Relaxed point defects in KSiAsTe (P21/c)

Each is one defect in a periodic cell, named by the atoms that it adds and removes. Nearby atoms may have rearranged, and its site needn't be the most stable one. Unless it was free, the lattice is the bulk crystal's, which may come from another functional.

One Te vacancy (As12K12Si12Te11, charge +2), relaxed in r2SCAN:
47
Lattice="-0.0579 -7.0168 6.8745 -10.9562 0 6.3846 -10.8405 -7.0168 -7.3645" pbc="T T T"
As -9.932 -6.364 -5.995
Si -11.957 -9.785 -2.876
K -14.848 -6.837 -2.253
Te -7.531 -6.914 -2.247
K -6.828 -3.488 -2.118
As -11.779 -7.655 -1.837
Si -9.838 -6.322 -1.559
Si -11.981 -7.757 0.537
Te -18.434 -10.718 0.703
K -17.784 -7.204 0.777
As -10.017 -6.43 0.831
Si -1.045 -0.685 1.069
K -14.886 -10.725 1.182
Te -14.273 -7.182 1.248
K -6.894 -7.187 1.169
Te -7.501 -10.587 1.311
Te -7.513 -3.652 1.303
As -11.758 -9.914 1.529
As -11.78 -2.897 1.616
K -3.947 -3.686 1.678
Si -9.861 -4.292 1.817
Si -9.81 -11.24 1.913
As -0.876 -2.814 2.113
As -20.97 -11.14 3.829
Si -12.049 -9.937 3.873
Si -11.924 -2.737 3.997
Te -18.399 -13.789 4.225
K -17.847 -10.32 4.227
As -9.965 -4.163 4.222
As -10.068 -11.179 4.3
K -15.014 -6.855 4.6
Te -14.326 -10.433 4.656
Te -14.189 -3.424 4.685
K -6.911 -3.111 4.752
Si -20.726 -13.259 4.893
As -11.965 -7.812 5.049
K -3.821 -6.819 5.112
Te -3.429 -3.372 5.143
Si -10.553 -6.06 5.393
Si -12.071 -7.822 7.441
As -10.23 -6.261 7.646
K -14.942 -10.755 8.067
Te -14.367 -7.174 8.089
K -7.054 -7.197 8.249
Te -3.451 -7.155 8.56
Si -9.904 -4.151 8.829
As -11.758 -7.665 11.954

One Te vacancy (As12K12Si12Te11, charge -2), loosely relaxed in r2SCAN:
47
Lattice="-0.0579 -7.0168 6.8745 -10.9562 0 6.3846 -10.8405 -7.0168 -7.3645" pbc="T T T"
Si -11.879 -9.802 -2.937
K -14.761 -6.843 -2.346
Te -7.561 -6.735 -2.105
K -6.981 -3.248 -1.985
As -11.709 -7.735 -1.695
Si -9.899 -6.194 -1.335
As -10.32 -13.077 0.655
Si -11.962 -7.858 0.719
Te -18.356 -10.657 0.784
K -18.152 -7.055 0.864
Si -0.982 -0.74 0.869
As -10.001 -6.483 1.025
K -14.788 -10.744 1.098
Te -14.356 -7.2 1.146
K -6.87 -7.126 1.337
As -11.731 -3.004 1.259
Te -7.44 -3.663 1.421
Te -7.519 -10.461 1.536
K -3.887 -3.736 1.525
Te -3.402 -0.245 1.544
As -11.695 -10.014 1.721
Si -9.843 -4.288 1.933
As -0.817 -2.826 2.035
Si -9.768 -11.296 2.513
As -20.969 -11.275 3.636
Si -12.063 -2.885 3.711
Si -12.092 -9.764 4.06
Te -18.339 -13.768 4.277
As -10.17 -4.247 4.261
K -17.999 -10.223 4.414
K -14.977 -6.863 4.53
Te -14.416 -3.412 4.487
Te -14.48 -10.391 4.559
Si -20.791 -13.368 4.775
K -7.143 -3.151 4.803
As -11.862 -7.573 4.945
K -3.751 -6.822 5.005
Te -3.416 -3.369 5.011
As -10.254 -10.875 5.076
Si -9.678 -6.49 5.079
Si -11.961 -7.772 7.299
As -10.036 -6.395 7.537
K -14.987 -10.751 7.952
Te -14.317 -7.198 8.016
K -6.992 -7.178 8.286
Si -9.892 -4.291 8.638
As -11.742 -7.833 11.762

One As vacancy (As11K12Si12Te12, charge -3), relaxed in r2SCAN:
47
Lattice="-0.0579 -7.0168 6.8745 -10.9562 0 6.3846 -10.8405 -7.0168 -7.3645" pbc="T T T"
Si -11.898 -7.439 -6.079
Si -11.895 -9.818 -2.942
K -14.905 -6.925 -2.295
Te -7.516 -6.897 -2.138
K -6.868 -3.296 -2.118
As -11.757 -7.695 -1.808
Si -9.87 -6.258 -1.492
Si -11.967 -7.86 0.571
Te -18.435 -10.574 0.734
K -18.626 -7.105 0.771
As -10.083 -6.379 0.885
K -14.776 -10.821 1.142
Te -14.331 -7.275 1.159
K -6.96 -7.149 1.313
Te -7.556 -3.584 1.265
Te -7.304 -10.544 1.368
As -11.611 -9.984 1.577
K -3.977 -3.717 1.609
As -11.765 -2.763 1.642
Te -3.682 -0.276 1.64
Si -9.686 -11.578 1.805
Si -9.893 -4.215 1.884
As -0.951 -2.745 2.049
As -20.951 -11.187 3.657
Si -11.895 -9.88 3.928
Si -11.989 -2.646 4.064
Te -18.431 -13.84 4.25
As -9.98 -11.182 4.326
K -17.874 -10.374 4.31
As -10.09 -4.134 4.25
K -14.924 -6.943 4.524
Te -14.237 -10.472 4.602
Te -14.305 -3.487 4.579
Te -7.51 -6.82 4.724
K -6.963 -3.24 4.723
As -11.779 -7.696 4.962
Si -20.765 -13.057 5.143
K -3.85 -6.949 5.098
Te -3.386 -3.475 5.094
Si -9.889 -6.264 5.275
Si -12.014 -7.717 7.342
As -10.152 -6.262 7.635
K -14.869 -10.819 7.987
Te -14.373 -7.194 7.994
K -7.101 -7.104 8.235
Si -9.981 -4.108 8.676
As -11.704 -7.642 12.151

One As vacancy (As11K12Si12Te12, charge +1), relaxed in r2SCAN:
47
Lattice="-0.0579 -7.0168 6.8745 -10.9562 0 6.3846 -10.8405 -7.0168 -7.3645" pbc="T T T"
Si -11.849 -9.65 -3.008
Te -18.644 -6.938 -2.363
K -14.899 -6.863 -2.293
Te -7.484 -6.872 -2.142
K -6.815 -3.366 -2.002
As -11.713 -7.579 -1.807
Si -9.763 -6.287 -1.414
Si -0.832 -0.548 0.531
Si -11.937 -7.656 0.579
Te -18.284 -10.794 0.888
As -9.935 -6.42 0.948
K -14.787 -10.604 1.008
K -19.364 -7.464 0.983
Te -14.262 -7.165 1.193
K -6.837 -7.267 1.341
Te -7.546 -10.911 1.376
Te -7.374 -3.71 1.365
As -11.703 -2.986 1.359
K -3.583 -3.628 1.487
As -11.634 -9.778 1.718
Si -9.731 -4.249 1.913
As -0.496 -2.527 1.989
Si -9.634 -10.59 2.483
Si -12.064 -2.981 3.719
As -21.056 -11.227 3.783
Si -12.097 -9.739 4.085
K -17.962 -10.392 4.315
As -10.076 -4.166 4.272
Te -14.412 -10.436 4.532
Te -14.351 -3.55 4.45
K -15 -6.936 4.577
As -10.13 -10.998 4.699
Te -7.591 -6.969 4.721
K -6.954 -3.371 4.824
Te -3.346 -3.277 4.904
As -11.9 -7.58 5.037
K -4.113 -6.781 5.112
Si -9.904 -6.307 5.311
Si -12.016 -7.76 7.414
As -10.087 -6.376 7.698
K -14.916 -10.764 7.933
Te -14.334 -7.203 8.088
K -6.985 -7.26 8.346
Te -3.049 -6.919 8.483
Si -9.833 -4.251 8.767
As -12.067 -7.813 11.458
Si -10.294 -6.448 12.134

One As vacancy (As11K12Si12Te12, charge -1), relaxed in r2SCAN:
47
Lattice="-0.0579 -7.0168 6.8745 -10.9562 0 6.3846 -10.8405 -7.0168 -7.3645" pbc="T T T"
Si -11.875 -7.466 -5.849
Si -11.993 -9.79 -2.905
K -14.981 -6.855 -2.203
K -6.935 -3.331 -2.191
Te -7.413 -6.933 -2.087
As -11.799 -7.613 -1.944
Si -9.816 -6.305 -1.683
Si -11.99 -7.748 0.419
As -10.108 -6.283 0.713
Te -18.488 -10.691 0.771
K -18.608 -7.255 0.95
Te -7.427 -10.692 1.137
Si -9.825 -11.496 1.201
K -14.866 -10.827 1.175
Te -14.315 -7.268 1.174
Te -7.552 -3.609 1.24
As -11.714 -9.934 1.348
K -7.016 -7.207 1.344
K -4.01 -3.75 1.673
As -11.747 -2.742 1.778
Te -3.626 -0.275 1.78
Si -9.88 -4.194 1.895
As -0.963 -2.818 2.099
As -9.956 -11.415 3.76
As -20.973 -11.031 3.824
Si -11.814 -9.947 3.756
K -17.748 -10.367 4.18
Si -11.853 -2.571 4.199
As -10.026 -4.157 4.286
Te -18.611 -13.796 4.46
Te -14.111 -10.463 4.583
K -14.743 -6.846 4.553
Te -14.186 -3.321 4.695
Te -7.464 -6.828 4.766
K -6.952 -3.248 4.754
As -11.632 -7.831 4.972
K -3.926 -6.883 5.138
Te -3.447 -3.43 5.161
Si -20.839 -12.921 5.25
Si -9.833 -6.291 5.34
Si -12.008 -7.783 7.359
As -10.156 -6.336 7.704
K -14.839 -10.792 8.02
Te -14.361 -7.215 7.998
K -7.092 -7.174 8.326
Si -10.004 -4.203 8.802
As -11.801 -7.459 12.342

One As vacancy (As11K12Si12Te12, charge -2, atomic moments summing to 0.5 μB), relaxed in r2SCAN:
47
Lattice="-0.0579 -7.0168 6.8745 -10.9562 0 6.3846 -10.8405 -7.0168 -7.3645" pbc="T T T"
Si -11.897 -7.401 -5.952
Si -11.938 -9.767 -2.925
Te -18.492 -6.794 -2.468
K -14.961 -6.888 -2.22
K -6.899 -3.336 -2.181
Te -7.459 -6.941 -2.091
As -11.782 -7.624 -1.872
Si -9.833 -6.267 -1.568
Si -11.981 -7.805 0.492
Te -18.444 -10.667 0.738
As -10.1 -6.334 0.819
K -18.772 -7.257 0.915
K -14.81 -10.817 1.169
Te -7.369 -10.681 1.199
Te -14.322 -7.278 1.179
Te -7.553 -3.61 1.24
Si -9.783 -11.587 1.339
K -7.003 -7.227 1.339
As -11.656 -9.967 1.444
K -3.981 -3.746 1.652
As -11.751 -2.741 1.72
Te -3.664 -0.275 1.738
Si -9.886 -4.2 1.895
As -0.945 -2.734 2.07
As -20.939 -11.05 3.726
Si -11.815 -9.933 3.837
As -9.949 -11.349 3.971
Si -11.907 -2.582 4.144
K -17.757 -10.381 4.214
As -10.046 -4.131 4.274
Te -14.14 -10.471 4.6
K -14.833 -6.893 4.55
Te -14.23 -3.393 4.653
K -6.943 -3.247 4.729
Te -7.489 -6.83 4.758
As -11.695 -7.767 4.96
K -3.907 -6.918 5.144
Te -3.398 -3.454 5.132
Si -20.815 -12.919 5.187
Si -9.863 -6.266 5.312
Si -12.013 -7.749 7.345
As -10.166 -6.284 7.673
K -14.85 -10.811 8.008
Te -14.368 -7.211 8.005
K -7.121 -7.16 8.312
Si -9.988 -4.134 8.726
As -11.754 -7.494 12.262

One As vacancy (As11K12Si12Te12, charge +2, atomic moments summing to 0.5 μB), relaxed in r2SCAN:
47
Lattice="-0.0579 -7.0168 6.8745 -10.9562 0 6.3846 -10.8405 -7.0168 -7.3645" pbc="T T T"
Si -11.884 -9.621 -2.989
Te -18.764 -6.999 -2.428
K -14.893 -6.829 -2.253
Te -7.473 -6.878 -2.155
K -6.806 -3.382 -2.002
As -11.712 -7.551 -1.805
Si -9.742 -6.277 -1.423
Si -0.92 -0.649 0.528
Si -11.919 -7.646 0.589
Te -18.293 -10.795 0.889
As -9.903 -6.435 0.939
K -14.795 -10.529 1.035
K -19.352 -7.447 0.984
Te -13.879 -13.897 1.124
Te -14.229 -7.125 1.221
K -6.808 -7.298 1.325
Te -7.543 -10.936 1.376
Te -7.336 -3.736 1.371
As -11.667 -3.005 1.354
K -3.58 -3.677 1.505
As -11.621 -9.77 1.724
Si -9.694 -4.27 1.911
As -0.479 -2.52 2.013
Si -9.62 -10.575 2.493
Si -12.037 -3.027 3.705
As -21.075 -11.192 3.77
Si -12.086 -9.731 4.089
K -17.966 -10.381 4.329
As -10.046 -4.171 4.273
Te -14.402 -10.415 4.548
Te -14.329 -3.518 4.47
K -15.001 -6.92 4.608
As -10.118 -10.983 4.71
Te -7.612 -6.992 4.696
K -6.94 -3.411 4.82
Te -3.371 -3.249 4.911
As -11.907 -7.571 5.047
K -4.198 -6.711 5.144
Si -9.905 -6.313 5.31
Si -11.986 -7.779 7.421
As -10.069 -6.386 7.7
K -14.908 -10.751 7.944
Te -14.27 -7.203 8.174
K -6.984 -7.29 8.278
Si -9.83 -4.265 8.749
As -12.171 -7.828 11.442
Si -10.358 -6.436 11.964

One Si vacancy (As12K12Si11Te12, charge -4), loosely relaxed in r2SCAN:
47
Lattice="-0.0579 -7.0168 6.8745 -10.9562 0 6.3846 -10.8405 -7.0168 -7.3645" pbc="T T T"
As -9.97 -6.327 -6.063
Si -12.111 -9.83 -2.77
As -10.337 -4.708 -2.752
K -14.422 -6.854 -2.316
Te -6.826 -6.653 -2.196
K -7.455 -3.39 -2.041
As -11.326 -7.856 -1.934
Si -11.774 -7.622 0.368
As -10.005 -6.112 0.523
Te -18.565 -10.547 0.839
K -17.76 -6.996 0.919
Te -14.183 -7.088 1.054
Si -1.023 -0.746 1.098
K -14.896 -10.569 1.159
K -7.021 -7.003 1.153
Te -7.612 -10.474 1.277
As -11.785 -9.752 1.482
Te -7.622 -3.417 1.466
K -4.12 -3.713 1.586
As -11.802 -2.914 1.725
Si -9.949 -11.18 1.915
Si -9.909 -4.374 1.997
As -1.002 -2.881 2.167
As -21.14 -11.327 3.802
Si -11.888 -9.984 3.861
Si -12.072 -2.864 4.082
Te -18.32 -13.797 4.283
K -18.136 -9.975 4.287
As -10.137 -4.224 4.413
K -14.587 -6.895 4.475
Te -14.305 -10.38 4.579
Te -14.423 -3.46 4.622
Te -7.5 -6.812 4.748
Si -20.739 -13.406 4.837
K -7.083 -3.236 4.851
K -4.007 -6.991 5.032
Te -3.649 -3.547 5.043
As -11.647 -7.884 5.116
Si -9.881 -6.35 5.421
Si -11.997 -7.846 7.475
As -10.108 -6.41 7.79
K -15.04 -10.707 8.007
Te -14.334 -7.166 8.031
K -6.97 -7.044 8.238
Te -3.464 -7.118 8.494
Si -10.033 -4.264 8.826
As -11.837 -7.773 11.981

One Si vacancy (As12K12Si11Te12, charge -3, atomic moments summing to 0.5 μB), relaxed in r2SCAN:
47
Lattice="-0.0579 -7.0168 6.8745 -10.9562 0 6.3846 -10.8405 -7.0168 -7.3645" pbc="T T T"
As -9.979 -6.373 -6.082
Si -12.088 -9.827 -2.824
As -10.493 -4.826 -2.736
K -14.107 -6.758 -2.343
Te -6.81 -6.638 -2.213
K -7.599 -3.413 -2.004
As -11 -8.002 -1.822
Si -11.741 -7.639 0.429
As -9.97 -6.15 0.602
Te -18.549 -10.543 0.83
K -17.749 -7.01 0.888
Te -14.149 -7.101 1.027
Si -1.043 -0.757 1.038
K -6.973 -7.032 1.143
K -14.933 -10.557 1.164
Te -7.696 -10.5 1.346
As -11.807 -9.797 1.516
Te -7.642 -3.412 1.474
K -4.129 -3.71 1.596
As -11.816 -2.936 1.709
Si -10.008 -11.27 1.916
Si -9.909 -4.362 2.032
As -1.001 -2.886 2.124
As -21.131 -11.304 3.764
Si -12.01 -10.022 3.881
Si -12.093 -2.866 4.062
Te -18.352 -13.752 4.257
K -18.158 -9.947 4.32
As -10.151 -4.221 4.429
K -14.557 -6.836 4.464
Te -14.415 -10.324 4.593
Te -14.441 -3.397 4.638
Te -7.497 -6.798 4.745
Si -20.759 -13.387 4.82
K -7.098 -3.194 4.837
K -4.001 -6.893 5.022
As -11.628 -7.938 5.123
Te -3.623 -3.407 5.052
Si -9.878 -6.369 5.397
Si -11.995 -7.86 7.477
As -10.107 -6.416 7.766
Te -14.318 -7.152 8.02
K -15.078 -10.725 8.058
K -6.967 -7.04 8.228
Te -3.451 -7.104 8.482
Si -10.018 -4.258 8.781
As -11.849 -7.757 11.926

One interstitial Te atom (As12K12Si12Te13, charge -2), loosely relaxed in r2SCAN:
49
Lattice="-0.0579 -7.0168 6.8745 -10.9562 0 6.3846 -10.8405 -7.0168 -7.3645" pbc="T T T"
Si -11.768 -9.669 -2.966
K -6.823 -3.579 -2.438
Te -7.56 -7.03 -2.137
K -14.939 -6.845 -2.056
As -11.684 -7.647 -1.651
Si -9.783 -6.219 -1.304
As -10.884 -12.61 0.131
Te -17.15 -5.124 0.577
Te -18.22 -10.753 0.729
Si -1.132 -0.555 0.68
Si -11.785 -7.853 0.778
K -19.458 -7.567 0.933
K -14.727 -10.688 1.134
As -9.812 -6.505 1.058
Te -8.198 -10.159 1.153
Te -7.247 -3.726 1.249
Te -14.071 -7.088 1.311
K -6.659 -7.127 1.278
As -11.45 -2.907 1.41
K -3.698 -3.701 1.597
Te -3.436 -0.221 1.648
As -11.713 -10 1.856
Si -9.591 -4.3 1.918
As -0.652 -2.566 1.998
Si -9.96 -11.541 2.445
As -20.877 -11.163 3.55
Si -11.905 -2.868 3.777
Si -11.949 -9.796 4.189
K -17.796 -10.612 4.341
As -9.919 -4.128 4.28
K -14.996 -6.926 4.557
Te -14.19 -3.537 4.571
Te -7.773 -0.159 4.581
Te -14.311 -10.428 4.706
Te -7.492 -7.032 4.666
K -6.764 -3.447 4.715
As -11.796 -7.573 5.021
Te -3.229 -3.405 5.036
As -10.044 -10.906 5.053
K -4.071 -6.879 5.078
Si -9.805 -6.288 5.261
Si -11.865 -7.719 7.383
As -9.987 -6.288 7.637
K -14.474 -10.628 8.052
K -6.966 -7.315 8.128
Te -14.187 -7.135 8.088
Si -9.802 -4.129 8.586
As -11.995 -7.713 11.559
Si -10.126 -6.312 11.874

One interstitial Te atom (As12K12Si12Te13, charge -1, atomic moments summing to 0.5 μB), relaxed in r2SCAN:
49
Lattice="-0.0579 -7.0168 6.8745 -10.9562 0 6.3846 -10.8405 -7.0168 -7.3645" pbc="T T T"
Si -11.786 -9.712 -2.917
K -6.745 -3.555 -2.507
Te -7.565 -7.028 -2.2
K -14.97 -6.908 -2.07
As -11.714 -7.666 -1.672
Si -9.791 -6.29 -1.363
As -10.931 -12.592 0.195
Te -17.107 -5.073 0.537
Te -18.221 -10.754 0.684
Si -11.848 -7.796 0.74
K -19.395 -7.581 0.832
Si -1.152 -0.591 0.801
Te -8.164 -10.133 1.025
As -9.862 -6.458 1.004
K -14.769 -10.688 1.179
K -6.683 -7.094 1.246
Te -7.292 -3.703 1.167
Te -14.139 -7.122 1.338
As -11.457 -2.827 1.51
K -3.707 -3.708 1.641
Te -3.47 -0.232 1.702
As -11.776 -9.91 1.87
Si -9.604 -4.268 1.906
As -0.645 -2.588 2.057
Si -9.983 -11.411 2.232
As -20.858 -11.163 3.595
Si -11.862 -2.861 3.874
K -17.744 -10.604 4.222
Si -11.964 -9.788 4.216
As -9.889 -4.15 4.275
K -14.974 -6.956 4.615
Te -7.503 -7.032 4.641
Te -14.134 -3.55 4.642
Te -7.762 -0.163 4.597
As -10.008 -11.057 4.714
K -6.751 -3.48 4.651
Te -14.28 -10.464 4.781
As -11.8 -7.582 5.066
K -4.068 -6.936 5.127
Te -3.233 -3.457 5.086
Si -9.801 -6.301 5.274
Si -11.883 -7.679 7.43
As -9.988 -6.272 7.65
K -14.442 -10.624 8.139
K -6.976 -7.286 8.123
Te -14.204 -7.133 8.138
Si -9.779 -4.134 8.621
As -11.965 -7.704 11.672
Si -10.078 -6.306 11.935

One interstitial As atom (As13K12Si12Te12, charge +1), relaxed in r2SCAN:
49
Lattice="-0.0579 -7.0168 6.8745 -10.9562 0 6.3846 -10.8405 -7.0168 -7.3645" pbc="T T T"
As -9.447 -6.131 -6.026
As -11.418 -6.817 -4.893
Si -11.941 -9.759 -2.715
Te -18.51 -6.923 -2.704
K -14.875 -6.987 -2.399
Te -7.512 -6.929 -2.243
K -6.753 -3.31 -2.053
As -11.759 -7.608 -1.725
Si -9.785 -6.255 -1.532
Si -11.875 -7.717 0.634
Te -18.365 -10.636 0.802
K -17.538 -7.22 0.788
Si -1.786 -0.826 0.758
As -9.997 -6.27 0.856
K -14.647 -3.914 1.124
K -14.634 -10.991 1.169
Te -14.248 -7.364 1.216
K -6.928 -7.031 1.239
Te -7.415 -3.577 1.294
Te -7.154 -10.414 1.38
Te -4.144 -0.579 1.377
As -11.531 -9.846 1.611
K -3.588 -3.969 1.643
As -11.675 -2.726 1.557
Si -9.471 -11.032 1.937
Si -9.756 -4.122 1.861
As -0.595 -2.322 2.31
As -20.933 -11.092 3.843
Si -11.971 -2.708 3.919
Si -11.847 -9.804 3.975
As -10.032 -4.03 4.234
As -9.902 -11.136 4.311
K -17.748 -10.377 4.315
Te -14.122 -10.569 4.586
K -14.988 -6.968 4.557
Te -7.711 -6.882 4.647
Te -14.2 -3.487 4.599
K -6.904 -3.357 4.733
Si -20.846 -13.253 4.865
K -4.27 -6.974 4.879
As -11.856 -7.615 4.969
Te -3.366 -3.549 5.118
Si -9.988 -6.162 5.246
Si -12.118 -7.678 7.34
As -10.428 -6.021 7.583
Te -14.485 -7.379 7.979
K -7.516 -7.196 8.1
Si -9.831 -4.098 8.821
As -12.011 -7.52 11.812

One interstitial As atom (As13K12Si12Te12, charge +3), loosely relaxed in r2SCAN:
49
Lattice="-0.0579 -7.0168 6.8745 -10.9562 0 6.3846 -10.8405 -7.0168 -7.3645" pbc="T T T"
As -10.064 -6.447 -6.08
Si -11.946 -9.885 -2.919
K -14.885 -6.926 -2.357
Te -7.396 -6.878 -2.253
K -6.966 -3.267 -2.168
Te -14.237 -10.351 -2.091
As -11.67 -7.724 -1.866
Si -9.714 -6.356 -1.643
As -12.296 -4.72 -0.033
Si -11.773 -7.9 0.499
Te -18.483 -10.662 0.715
K -17.91 -7.16 0.698
As -10.072 -6.246 0.747
Si -1.121 -0.833 0.982
Te -7.77 -10.542 1.14
K -15.011 -10.968 1.23
K -6.942 -7.138 1.23
Te -13.866 -6.553 1.174
Te -7.473 -3.615 1.25
As -11.952 -9.954 1.619
As -11.629 -2.828 1.597
Te -3.433 -0.259 1.66
Si -9.986 -11.335 1.819
K -4.006 -3.708 1.776
Si -9.678 -4.218 2.054
As -0.911 -2.941 2.072
As -20.995 -11.256 3.777
Si -11.921 -9.787 3.998
Si -12.066 -2.898 4.048
Te -18.463 -13.903 4.144
As -10.048 -11.227 4.223
K -17.929 -10.371 4.185
As -10.072 -4.176 4.383
K -14.905 -6.823 4.648
Te -7.532 -6.844 4.623
Te -14.37 -3.427 4.675
K -6.938 -3.289 4.731
Si -20.798 -13.387 4.801
Te -14.195 -10.467 4.876
As -11.785 -7.64 4.961
K -4.018 -6.791 5.107
Si -9.823 -6.341 5.359
Si -12.065 -7.689 7.32
As -10.09 -6.444 7.733
K -6.976 -7.18 8.111
Te -14.328 -7.118 8.079
K -15.356 -10.348 8.246
Si -9.928 -4.28 8.771
As -11.903 -7.725 11.848

One interstitial As atom (As13K12Si12Te12, charge -1), relaxed in r2SCAN:
49
Lattice="-0.0579 -7.0168 6.8745 -10.9562 0 6.3846 -10.8405 -7.0168 -7.3645" pbc="T T T"
As -10.122 -6.276 -4.7
Si -11.857 -9.615 -3.055
Te -18.529 -6.86 -2.558
K -14.804 -6.905 -2.478
Te -7.447 -6.742 -2.023
K -6.717 -3.225 -1.975
As -11.672 -7.56 -1.772
Si -9.787 -6.142 -1.368
As -11.227 -12.677 0.134
Si -1.352 -0.747 0.548
Si -11.903 -7.772 0.645
Te -18.298 -10.553 0.808
K -18.048 -7.016 0.876
K -14.586 -10.919 1.032
As -9.964 -6.391 0.993
Te -14.332 -7.338 1.075
As -11.663 -2.902 1.304
K -6.862 -7.08 1.365
Te -7.369 -3.568 1.383
Te -3.717 -0.46 1.37
Te -7.378 -10.459 1.523
K -3.811 -3.909 1.505
As -11.576 -9.876 1.758
Si -9.718 -4.199 1.883
As -0.816 -2.661 1.903
Si -9.599 -11.082 2.499
As -20.973 -11.124 3.545
Si -12.014 -2.884 3.671
Si -11.951 -9.734 4.087
As -10.028 -4.06 4.239
K -17.942 -10.292 4.404
K -14.994 -6.996 4.45
Te -14.248 -3.593 4.443
Te -14.291 -10.476 4.54
Te -7.563 -6.82 4.728
K -6.891 -3.277 4.798
As -9.971 -10.831 4.891
K -4.116 -6.853 4.891
As -11.876 -7.519 4.96
Te -3.304 -3.359 4.957
Si -9.909 -6.211 5.247
Si -12.004 -7.688 7.324
As -10.132 -6.222 7.615
K -14.86 -10.892 7.912
Te -14.387 -7.34 7.941
K -7.132 -7.106 8.237
Si -9.858 -4.056 8.573
As -12.01 -7.738 11.44
Si -10.163 -6.282 11.894

One interstitial As atom (As13K12Si12Te12, charge -3), relaxed in r2SCAN:
49
Lattice="-0.0579 -7.0168 6.8745 -10.9562 0 6.3846 -10.8405 -7.0168 -7.3645" pbc="T T T"
As -9.894 -6.487 -5.966
Si -12.014 -9.733 -2.87
K -14.9 -6.886 -2.489
As -10.09 -11.048 -2.343
Te -7.46 -6.728 -1.971
As -11.818 -7.595 -1.868
Si -9.888 -6.136 -1.657
Si -12.172 -8.292 0.426
As -10.855 -5.385 0.434
As -11.916 -10.628 0.707
Te -14.616 -7.541 0.803
K -14.35 -3.938 0.835
Te -18.441 -10.31 0.938
K -15.054 -10.877 0.965
K -17.806 -6.923 1.01
Si -1.069 -0.694 1.125
Te -7.519 -10.506 1.28
K -7.718 -7.003 1.415
Te -7.375 -3.332 1.415
K -3.967 -3.755 1.458
Si -9.882 -11.273 1.736
Si -9.753 -3.872 1.888
As -10.959 -7.259 2.072
As -0.897 -2.829 2.128
Si -12.129 -9.8 3.215
As -10.239 -11.098 4.048
Si -11.963 -2.714 4.115
K -13.934 -6.976 4.178
Te -18.452 -13.718 4.276
Te -14.365 -10.516 4.297
K -17.826 -10.139 4.333
As -10.013 -4.065 4.31
Te -14.32 -3.473 4.455
K -7.211 -10.128 4.795
K -3.988 -6.937 4.806
Si -20.811 -13.265 4.925
Te -7.385 -6.537 4.853
Te -3.508 -3.487 4.903
K -6.968 -3.076 4.897
As -11.105 -8.086 5.429
Si -9.827 -6.168 5.497
Si -11.908 -7.463 7.507
Te -14.388 -7.13 7.752
As -10.016 -6.107 7.892
K -6.977 -6.932 8.255
Te -3.55 -7.244 8.401
As -11.688 -9.458 8.712
Si -9.863 -4.044 8.997
As -11.901 -7.623 12.027

One interstitial As atom (As13K12Si12Te12, charge +2, atomic moments summing to 0.5 μB), loosely relaxed in r2SCAN:
49
Lattice="-0.0579 -7.0168 6.8745 -10.9562 0 6.3846 -10.8405 -7.0168 -7.3645" pbc="T T T"
As -9.995 -6.441 -6.077
Si -11.947 -9.865 -2.91
K -14.877 -6.894 -2.314
Te -7.47 -6.894 -2.218
K -6.958 -3.284 -2.174
As -11.734 -7.714 -1.851
Si -9.79 -6.348 -1.625
As -12.246 -4.571 -0.002
Si -11.948 -7.896 0.523
Te -18.462 -10.645 0.724
K -17.836 -7.171 0.733
As -10.259 -6.172 0.748
Si -1.092 -0.775 1.006
K -14.951 -10.768 1.223
Te -7.635 -10.597 1.18
K -7.049 -7.154 1.237
Te -14.205 -7.067 1.197
Te -7.444 -3.626 1.252
As -11.838 -9.976 1.591
As -11.573 -2.76 1.593
K -3.973 -3.712 1.744
Te -3.402 -0.172 1.675
Si -9.889 -11.331 1.841
Si -9.667 -4.187 2.049
As -0.894 -2.89 2.079
As -20.982 -11.229 3.776
Si -11.948 -9.807 3.967
Si -12.042 -2.867 4.044
Te -18.458 -13.907 4.143
As -10.068 -11.228 4.239
K -17.891 -10.375 4.188
As -10.05 -4.15 4.379
K -14.928 -6.871 4.625
Te -7.534 -6.846 4.642
Te -14.332 -3.449 4.684
K -6.92 -3.293 4.734
Si -20.784 -13.363 4.804
Te -14.254 -10.394 4.756
As -11.78 -7.647 4.946
K -4.012 -6.835 5.107
Te -3.401 -3.387 5.206
Si -9.838 -6.324 5.348
Si -12.071 -7.66 7.306
As -10.106 -6.395 7.72
Te -14.362 -7.179 8.069
K -6.972 -7.162 8.114
K -15.182 -10.583 8.211
Si -9.918 -4.24 8.766
As -11.887 -7.706 11.869

One interstitial As atom (As13K12Si12Te12, charge -2, atomic moments summing to 0.5 μB), relaxed in r2SCAN:
49
Lattice="-0.0579 -7.0168 6.8745 -10.9562 0 6.3846 -10.8405 -7.0168 -7.3645" pbc="T T T"
As -9.875 -6.508 -6.028
Si -12.016 -9.75 -2.877
K -14.901 -6.885 -2.447
Te -7.498 -6.711 -2.028
As -11.825 -7.625 -1.853
Si -9.901 -6.169 -1.615
Si -12.139 -8.253 0.456
As -10.874 -5.373 0.453
Te -18.492 -10.304 0.884
Te -14.544 -7.478 0.89
K -14.469 -3.86 0.914
K -15.131 -10.83 0.993
As -11.993 -10.553 0.98
K -17.77 -6.916 0.966
Si -1.078 -0.681 1.099
Te -7.543 -10.501 1.253
K -7.463 -6.966 1.364
Te -7.41 -3.31 1.403
K -3.997 -3.698 1.502
Si -9.862 -11.326 1.705
As -10.709 -7.275 1.923
Si -9.769 -3.862 1.912
As -0.928 -2.813 2.117
Si -12.161 -9.937 3.395
As -21.035 -11.092 3.944
As -10.214 -11.18 4.021
Si -12.011 -2.728 4.125
Te -18.426 -13.719 4.232
K -13.715 -6.866 4.187
K -17.877 -10.11 4.296
As -10.075 -4.109 4.316
Te -14.41 -10.468 4.369
Te -14.373 -3.435 4.493
K -7.217 -10.115 4.784
K -3.99 -6.914 4.804
Te -7.406 -6.55 4.824
Si -20.792 -13.295 4.865
Te -3.506 -3.472 4.949
K -7.012 -3.093 4.856
As -11.024 -8.245 5.485
Si -9.839 -6.232 5.465
Si -11.937 -7.504 7.507
Te -14.399 -7.091 7.717
As -10.042 -6.141 7.856
K -6.979 -6.925 8.219
Te -3.534 -7.184 8.415
As -11.727 -9.48 8.724
Si -9.905 -4.052 8.916
As -11.906 -7.63 12.003
